Relaxed surfaces of NbZr11Sn6 (P-31m)

Miller indices refer to the conventional cell with roughly a = 8.7 Å, c = 5.9 Å. A slab's termination, or an adsorbate's site, needn't be the most stable one. Unless it was free, the lattice is the bulk crystal's, which may come from another functional.

A (10-10) slab (2 Nb, 12 Sn and 22 Zr atoms), relaxed in r2SCAN:
36
Lattice="5.9469 0 0 0 8.7357 0 0 0 27.6369" pbc="T T F"
Sn 4.355 2.69 7.181
Sn 1.592 6.046 7.181
Zr 1.346 3.13 7.647
Zr 4.601 5.606 7.647
Zr 0 0 7.652
Zr 2.973 0 7.662
Sn 1.526 1.443 10.026
Zr 4.532 1.546 9.992
Nb 0 4.368 10.008
Zr 2.973 4.368 9.995
Zr 1.414 7.19 9.992
Sn 4.421 7.293 10.026
Zr 1.422 2.939 12.528
Zr 4.525 5.797 12.528
Zr 0 0 12.572
Zr 2.973 0 12.567
Sn 4.423 2.893 12.574
Sn 1.524 5.843 12.574
Zr 4.525 1.429 15.109
Sn 1.524 1.475 15.063
Zr 0 4.368 15.064
Zr 2.973 4.368 15.069
Zr 1.422 7.307 15.109
Sn 4.423 7.261 15.063
Nb 0 0 17.629
Zr 2.973 0 17.642
Zr 1.414 2.822 17.645
Sn 4.421 2.925 17.611
Sn 1.526 5.811 17.611
Zr 4.532 5.914 17.645
Zr 4.601 1.238 19.99
Zr 0 4.368 19.985
Zr 2.973 4.368 19.975
Zr 1.346 7.498 19.99
Sn 1.592 1.678 20.456
Sn 4.355 7.058 20.456

A (0001) slab (2 Nb, 12 Sn and 22 Zr atoms, net moment 5.6 μB), relaxed in r2SCAN with the first 18 atoms held:
36
Lattice="8.7357 0 0 -4.3679 7.5653 0 0 0 25.4468" pbc="T T F"
Zr 5.86 0 10.44
Zr 1.438 2.49 10.44
Zr -2.93 5.075 10.44
Sn 2.928 0 10.553
Sn -1.464 2.536 10.553
Sn 2.904 5.03 10.553
Zr 0 0 12
Zr 4.368 2.522 12
Zr 0 5.044 12
Sn 5.808 0 13.447
Sn 1.464 2.536 13.447
Sn -2.904 5.03 13.447
Zr 2.876 0 13.56
Zr -1.438 2.49 13.56
Zr 2.93 5.075 13.56
Nb 0 0 14.973
Zr 4.368 2.522 14.973
Zr 0 5.044 14.973
Sn 5.676 0 7.408
Sn 1.53 2.65 7.408
Sn -2.838 4.916 7.408
Zr 2.723 0 7.696
Zr -1.361 2.358 7.696
Zr 3.007 5.208 7.696
Zr 4.368 2.522 8.987
Zr 0 5.044 8.987
Nb 0 0 9.136
Zr 5.883 0 16.302
Zr 1.426 2.47 16.302
Zr -2.942 5.095 16.302
Sn 2.97 0 16.759
Sn -1.485 2.572 16.759
Sn 2.883 4.993 16.759
Zr 0 0 17.658
Zr 4.368 2.522 17.735
Zr 0 5.044 17.735

A (11-22) slab (5 Nb, 30 Sn and 55 Zr atoms, net moment 10.5 μB), relaxed in r2SCAN:
90
Lattice="10.5678 0 0 0 15.1307 0 0 0 25.6038" pbc="T T F"
Sn 6.431 4.953 7.348
Sn 6.431 10.178 7.348
Sn 6.664 0 7.437
Zr 1.672 1.89 7.58
Zr 1.672 13.241 7.58
Sn 0.266 4.554 7.746
Zr 8.421 7.565 7.652
Sn 0.266 10.577 7.746
Zr 8.465 2.627 7.871
Zr 8.465 12.504 7.871
Zr 3.33 4.957 7.981
Zr 3.33 10.174 7.981
Nb 3.591 0 8.133
Sn 10.091 0 8.131
Zr 5.265 2.413 8.28
Zr 0.671 7.565 8.315
Zr 5.674 7.565 8.311
Zr 5.265 12.718 8.28
Zr 8.595 5.229 9.638
Zr 8.595 9.902 9.638
Sn 3.194 7.565 9.681
Sn 2.944 2.667 10.096
Sn 2.944 12.464 10.096
Zr 5.013 0 10.347
Zr 8.15 0 10.289
Zr 10.294 2.476 10.272
Zr 5.014 5.039 10.322
Zr 5.014 10.092 10.322
Zr 10.294 12.655 10.272
Zr 1.687 0 10.391
Zr 1.508 5.256 10.537
Zr 1.508 9.875 10.537
Sn 7.122 2.746 10.611
Sn 7.122 12.385 10.611
Nb 10.155 7.565 10.724
Sn 7.106 7.565 10.808
Zr 4.612 7.565 12.323
Sn 10.151 0 12.452
Zr 4.839 2.378 12.45
Sn 9.913 4.94 12.474
Sn 9.913 10.191 12.474
Zr 4.839 12.753 12.45
Nb 6.693 0 12.802
Zr 1.409 2.554 12.802
Zr 6.693 5.027 12.802
Zr 1.409 7.565 12.802
Zr 6.693 10.104 12.802
Zr 1.409 12.577 12.802
Sn 3.474 4.94 13.129
Sn 3.474 10.191 13.129
Sn 3.235 0 13.152
Zr 8.547 2.378 13.154
Zr 8.547 12.753 13.154
Zr 8.774 7.565 13.281
Sn 6.281 7.565 14.796
Nb 3.231 7.565 14.879
Sn 6.264 2.746 14.992
Sn 6.264 12.385 14.992
Zr 1.31 5.256 15.066
Zr 1.31 9.875 15.066
Zr 1.131 0 15.212
Zr 5.236 0 15.315
Zr 8.374 0 15.257
Zr 3.092 2.476 15.332
Zr 8.372 5.039 15.282
Zr 8.372 10.092 15.282
Zr 3.092 12.655 15.332
Sn 10.442 2.667 15.508
Sn 10.442 12.464 15.508
Sn 10.192 7.565 15.923
Zr 4.791 5.229 15.965
Zr 4.791 9.902 15.965
Zr 8.121 2.413 17.324
Zr 2.147 7.565 17.288
Zr 7.712 7.565 17.293
Zr 8.121 12.718 17.324
Sn 3.296 0 17.473
Nb 9.795 0 17.471
Zr 10.056 4.957 17.623
Zr 10.056 10.174 17.623
Zr 4.921 2.627 17.733
Zr 4.921 12.504 17.733
Sn 2.552 4.554 17.858
Sn 2.552 10.577 17.858
Zr 1.147 1.89 18.024
Zr 4.965 7.565 17.952
Zr 1.147 13.241 18.024
Sn 6.723 0 18.166
Sn 6.955 4.953 18.256
Sn 6.955 10.178 18.256

A (11-20) slab (3 Nb, 18 Sn and 33 Zr atoms, net moment 1 μB), relaxed in r2SCAN with the first 30 atoms held:
54
Lattice="5.9469 0 0 0 15.1307 0 0 0 29.5918" pbc="T T F"
Zr 1.413 2.49 11.866
Sn 4.421 2.536 11.892
Zr 1.413 7.565 11.92
Sn 4.421 7.565 11.868
Zr 1.413 12.64 11.866
Sn 4.421 12.595 11.892
Zr 4.534 0 13.304
Sn 1.526 5.03 13.332
Sn 1.526 10.101 13.332
Sn 1.526 0 13.356
Zr 4.534 5.075 13.358
Zr 4.534 10.056 13.358
Zr 0 2.522 14.796
Zr 2.973 2.522 14.796
Nb 0 7.565 14.796
Zr 2.973 7.565 14.796
Zr 0 12.609 14.796
Zr 2.973 12.609 14.796
Sn 4.421 0 16.236
Zr 1.413 5.075 16.234
Zr 1.413 10.056 16.234
Zr 1.413 0 16.288
Sn 4.421 5.03 16.26
Sn 4.421 10.101 16.26
Sn 1.526 2.536 17.7
Zr 4.534 2.49 17.726
Sn 1.526 7.565 17.724
Zr 4.534 7.565 17.672
Sn 1.526 12.595 17.7
Zr 4.534 12.64 17.726
Sn 4.401 0 7.539
Zr 1.39 0 7.927
Sn 1.555 2.838 8.84
Sn 1.555 12.292 8.84
Zr 4.55 2.415 9.035
Zr 4.55 12.716 9.035
Nb 5.915 0 10.414
Zr 2.978 0 10.457
Zr 0.014 4.995 10.537
Zr 2.965 4.994 10.547
Zr 0.014 10.135 10.537
Zr 2.965 10.136 10.547
Zr 2.982 4.994 19.044
Zr 2.982 10.136 19.044
Zr 2.969 0 19.135
Zr 5.933 4.995 19.055
Zr 5.933 10.135 19.055
Nb 0.032 0 19.177
Zr 1.397 2.415 20.557
Zr 1.397 12.716 20.557
Sn 4.392 2.838 20.752
Sn 4.392 12.292 20.752
Zr 4.557 0 21.664
Sn 1.546 0 22.053
